Relaxed structures from a DFT study of the reaction H2O(g) → OH* + H* (dissociative adsorption) at the two atoms of one dimer (bare As and bare As) on clean GaAs(001)-β2(2×4)

They can include metastable forms and reference structures, such as a clean host or a free molecule. Learned potentials proposed many of the starting structures, and made any amorphous part.

A slab (As56Ga44H26O), relaxed in r2SCAN+rVV10 with the first 56 atoms held:
127
Lattice="15.9741 0 0 0 15.9741 0 0 0 25" pbc="T T F"
H 0.833 0 6
H 3.16 0 6
H 7.154 0 6
H 8.82 0 6
H 11.147 0 6
H 15.141 0 6
H 3.16 3.994 6
H 4.827 3.994 6
H 7.154 3.994 6
H 11.147 3.994 6
H 12.814 3.994 6
H 15.141 3.994 6
H 0.833 7.987 6
H 3.16 7.987 6
H 7.154 7.987 6
H 8.82 7.987 6
H 11.147 7.987 6
H 15.141 7.987 6
H 3.16 11.981 6
H 4.827 11.981 6
H 7.154 11.981 6
H 11.147 11.981 6
H 12.814 11.981 6
H 15.141 11.981 6
As 1.997 0 6.994
As 5.99 0 6.994
As 9.984 0 6.994
As 13.977 0 6.994
As 1.997 3.994 6.994
As 5.99 3.994 6.994
As 9.984 3.994 6.994
As 13.977 3.994 6.994
As 1.997 7.987 6.994
As 5.99 7.987 6.994
As 9.984 7.987 6.994
As 13.977 7.987 6.994
As 1.997 11.981 6.994
As 5.99 11.981 6.994
As 9.984 11.981 6.994
As 13.977 11.981 6.994
Ga 1.997 1.997 8.406
Ga 5.99 1.997 8.406
Ga 9.984 1.997 8.406
Ga 13.977 1.997 8.406
Ga 1.997 5.99 8.406
Ga 5.99 5.99 8.406
Ga 9.984 5.99 8.406
Ga 13.977 5.99 8.406
Ga 1.997 9.984 8.406
Ga 5.99 9.984 8.406
Ga 9.984 9.984 8.406
Ga 13.977 9.984 8.406
Ga 1.997 13.977 8.406
Ga 5.99 13.977 8.406
Ga 9.984 13.977 8.406
Ga 13.977 13.977 8.406
As 4.015 2.008 9.809
As 11.973 1.964 9.76
As 0.047 2.075 9.76
As 8.005 2.078 9.803
As 8.004 5.916 9.807
As 4.016 5.981 9.813
As 4.014 9.993 9.811
As 11.97 9.951 9.759
As 0.044 10.062 9.768
As 8.004 10.064 9.803
As 8.004 13.893 9.807
As 4.015 13.964 9.812
As 15.956 5.944 9.899
As 12.048 5.982 9.898
As 15.954 13.94 9.901
As 12.047 13.985 9.9
Ga 8.054 -0.001 11.069
Ga 8.056 7.993 11.08
Ga 4.08 0 11.156
Ga 12.33 0.078 11.232
Ga 15.788 0.106 11.166
Ga 4.088 7.987 11.164
Ga 12.295 8.048 11.219
Ga 15.818 8.08 11.161
Ga 12.199 3.886 11.275
Ga 4.107 3.993 11.289
Ga 8.052 3.995 11.344
Ga 12.162 11.887 11.265
Ga 4.111 11.978 11.292
Ga 15.925 3.915 11.356
Ga 15.947 11.912 11.358
Ga 8.045 11.975 11.351
As 10.147 0.016 12.418
As 10.136 7.996 12.418
As 1.954 0.012 12.452
As 6.089 -0.001 12.467
As 1.963 7.998 12.466
As 6.095 7.992 12.477
As 14.078 0.735 12.819
As 14.037 3.272 12.816
As 2.097 3.988 12.765
As 6.069 3.993 12.845
As 10.084 3.985 12.771
As 14.073 8.714 12.781
As 14.024 11.253 12.784
As 2.102 11.974 12.775
As 10.07 11.976 12.759
As 6.067 11.968 12.852
Ga 2.687 1.85 13.823
Ga 9.462 1.853 13.816
Ga 2.685 6.134 13.813
Ga 9.471 6.133 13.796
Ga 2.703 9.836 13.835
Ga 2.679 14.131 13.806
Ga 9.485 14.126 13.787
Ga 9.722 9.83 13.959
Ga 6.084 1.792 14.104
Ga 6.096 6.192 14.107
Ga 6.126 9.772 14.133
Ga 6.086 14.171 14.095
H 12.199 9.106 14.63
H 12.161 10.63 14.667
O 11.635 9.848 14.916
As 4.14 1.248 15.612
As 8.028 1.242 15.618
As 4.14 6.724 15.604
As 8.049 6.738 15.613
As 4.154 9.234 15.618
As 8.062 9.252 15.621
As 4.137 14.714 15.598
As 8.04 14.706 15.597

A slab (As56Ga44H26O), relaxed in r2SCAN+rVV10 with the first 56 atoms held:
127
Lattice="15.9741 0 0 0 15.9741 0 0 0 25" pbc="T T F"
H 0.833 0 6
H 3.16 0 6
H 7.154 0 6
H 8.82 0 6
H 11.147 0 6
H 15.141 0 6
H 3.16 3.994 6
H 4.827 3.994 6
H 7.154 3.994 6
H 11.147 3.994 6
H 12.814 3.994 6
H 15.141 3.994 6
H 0.833 7.987 6
H 3.16 7.987 6
H 7.154 7.987 6
H 8.82 7.987 6
H 11.147 7.987 6
H 15.141 7.987 6
H 3.16 11.981 6
H 4.827 11.981 6
H 7.154 11.981 6
H 11.147 11.981 6
H 12.814 11.981 6
H 15.141 11.981 6
As 1.997 0 6.994
As 5.99 0 6.994
As 9.984 0 6.994
As 13.977 0 6.994
As 1.997 3.994 6.994
As 5.99 3.994 6.994
As 9.984 3.994 6.994
As 13.977 3.994 6.994
As 1.997 7.987 6.994
As 5.99 7.987 6.994
As 9.984 7.987 6.994
As 13.977 7.987 6.994
As 1.997 11.981 6.994
As 5.99 11.981 6.994
As 9.984 11.981 6.994
As 13.977 11.981 6.994
Ga 1.997 1.997 8.406
Ga 5.99 1.997 8.406
Ga 9.984 1.997 8.406
Ga 13.977 1.997 8.406
Ga 1.997 5.99 8.406
Ga 5.99 5.99 8.406
Ga 9.984 5.99 8.406
Ga 13.977 5.99 8.406
Ga 1.997 9.984 8.406
Ga 5.99 9.984 8.406
Ga 9.984 9.984 8.406
Ga 13.977 9.984 8.406
Ga 1.997 13.977 8.406
Ga 5.99 13.977 8.406
Ga 9.984 13.977 8.406
Ga 13.977 13.977 8.406
As 4.015 2.008 9.81
As 11.974 1.955 9.755
As 0.046 2.078 9.764
As 8.004 2.079 9.803
As 8.003 5.908 9.802
As 4.015 5.98 9.814
As 4.015 9.989 9.813
As 11.975 9.966 9.752
As 0.045 10.056 9.767
As 8.003 10.065 9.799
As 8.005 13.897 9.804
As 4.015 13.963 9.812
As 12.043 5.989 9.898
As 15.957 5.95 9.898
As 15.952 13.937 9.908
As 12.052 13.979 9.911
Ga 8.053 0.001 11.069
Ga 8.045 7.986 11.064
Ga 4.078 -0.001 11.156
Ga 12.331 0.076 11.24
Ga 15.784 0.111 11.173
Ga 4.085 7.984 11.169
Ga 12.297 8.072 11.207
Ga 15.804 8.08 11.17
Ga 12.167 3.88 11.258
Ga 4.111 3.993 11.293
Ga 8.045 3.994 11.346
Ga 12.199 11.877 11.282
Ga 4.107 11.975 11.291
Ga 8.051 11.979 11.344
Ga 15.936 3.927 11.355
Ga 15.92 11.898 11.363
As 10.127 8.009 12.382
As 10.146 15.972 12.419
As 1.952 0.01 12.455
As 1.959 7.994 12.473
As 6.099 7.977 12.475
As 6.089 15.971 12.467
As 10.075 3.974 12.744
As 14.072 0.759 12.832
As 14.023 3.304 12.793
As 2.102 3.992 12.773
As 6.072 3.996 12.85
As 14.058 8.692 12.797
As 14.029 11.236 12.831
As 2.097 11.971 12.77
As 6.071 11.972 12.847
As 10.083 11.974 12.77
Ga 2.69 1.849 13.824
Ga 9.476 1.846 13.806
Ga 2.711 6.137 13.815
Ga 2.705 9.837 13.834
Ga 9.469 9.837 13.807
Ga 2.676 14.125 13.805
Ga 9.471 14.119 13.8
Ga 9.765 6.15 13.895
Ga 6.088 1.795 14.1
Ga 6.156 6.19 14.124
Ga 6.111 9.769 14.113
Ga 6.084 14.173 14.099
H 12.339 6.911 14.375
H 12.302 5.365 14.478
O 11.795 6.166 14.687
As 4.145 1.246 15.61
As 8.036 1.251 15.611
As 4.175 6.723 15.6
As 8.119 6.695 15.594
As 4.164 9.233 15.616
As 8.066 9.207 15.623
As 4.133 14.713 15.598
As 8.034 14.715 15.608

A slab (As56Ga44H26O), relaxed in r2SCAN+rVV10 with the first 56 atoms held:
127
Lattice="15.9741 0 0 0 15.9741 0 0 0 25" pbc="T T F"
H 0.833 0 6
H 3.16 0 6
H 7.154 0 6
H 8.82 0 6
H 11.147 0 6
H 15.141 0 6
H 3.16 3.994 6
H 4.827 3.994 6
H 7.154 3.994 6
H 11.147 3.994 6
H 12.814 3.994 6
H 15.141 3.994 6
H 0.833 7.987 6
H 3.16 7.987 6
H 7.154 7.987 6
H 8.82 7.987 6
H 11.147 7.987 6
H 15.141 7.987 6
H 3.16 11.981 6
H 4.827 11.981 6
H 7.154 11.981 6
H 11.147 11.981 6
H 12.814 11.981 6
H 15.141 11.981 6
As 1.997 0 6.994
As 5.99 0 6.994
As 9.984 0 6.994
As 13.977 0 6.994
As 1.997 3.994 6.994
As 5.99 3.994 6.994
As 9.984 3.994 6.994
As 13.977 3.994 6.994
As 1.997 7.987 6.994
As 5.99 7.987 6.994
As 9.984 7.987 6.994
As 13.977 7.987 6.994
As 1.997 11.981 6.994
As 5.99 11.981 6.994
As 9.984 11.981 6.994
As 13.977 11.981 6.994
Ga 1.997 1.997 8.406
Ga 5.99 1.997 8.406
Ga 9.984 1.997 8.406
Ga 13.977 1.997 8.406
Ga 1.997 5.99 8.406
Ga 5.99 5.99 8.406
Ga 9.984 5.99 8.406
Ga 13.977 5.99 8.406
Ga 1.997 9.984 8.406
Ga 5.99 9.984 8.406
Ga 9.984 9.984 8.406
Ga 13.977 9.984 8.406
Ga 1.997 13.977 8.406
Ga 5.99 13.977 8.406
Ga 9.984 13.977 8.406
Ga 13.977 13.977 8.406
As 4.015 2.01 9.81
As 11.974 1.963 9.76
As 0.048 2.072 9.76
As 8.005 2.087 9.806
As 8.003 5.906 9.801
As 4.015 5.981 9.813
As 4.015 9.991 9.812
As 11.974 9.963 9.754
As 0.044 10.051 9.768
As 8.001 10.07 9.797
As 8.005 13.903 9.805
As 4.015 13.966 9.811
As 15.956 5.943 9.898
As 12.045 5.983 9.902
As 15.954 13.93 9.903
As 12.05 13.979 9.909
Ga 8.057 0.009 11.071
Ga 8.037 7.988 11.054
Ga 4.08 0.002 11.157
Ga 12.332 0.076 11.233
Ga 15.788 0.1 11.164
Ga 4.079 7.986 11.167
Ga 12.297 8.066 11.206
Ga 15.798 8.074 11.169
Ga 12.189 3.88 11.284
Ga 4.113 3.994 11.291
Ga 12.197 11.877 11.28
Ga 4.103 11.979 11.288
Ga 8.049 11.984 11.342
Ga 15.927 3.914 11.354
Ga 8.065 4 11.357
Ga 15.919 11.894 11.362
As 10.149 0.014 12.422
As 10.116 8.013 12.373
As 1.953 0.012 12.452
As 6.091 0.002 12.467
As 1.953 7.996 12.468
As 6.093 7.981 12.474
As 14.081 0.734 12.819
As 14.041 3.275 12.814
As 2.1 3.99 12.764
As 6.076 3.998 12.848
As 10.091 3.999 12.767
As 14.053 8.691 12.8
As 14.027 11.236 12.83
As 2.094 11.974 12.768
As 6.067 11.979 12.845
As 10.081 11.984 12.769
Ga 2.689 1.851 13.821
Ga 9.483 1.865 13.814
Ga 2.693 6.135 13.81
Ga 2.695 9.84 13.829
Ga 9.458 9.845 13.795
Ga 2.676 14.128 13.803
Ga 9.471 14.133 13.798
Ga 9.706 6.173 13.893
Ga 6.087 1.799 14.101
Ga 6.121 6.191 14.118
Ga 6.096 9.779 14.106
Ga 6.084 14.18 14.1
H 12.261 6.943 14.466
O 11.618 6.365 14.912
As 4.142 1.249 15.609
As 8.034 1.258 15.612
As 4.15 6.725 15.598
As 8.075 6.714 15.595
As 4.152 9.235 15.614
As 8.054 9.226 15.617
As 4.132 14.715 15.598
As 8.034 14.721 15.608
H 11.529 6.696 15.814
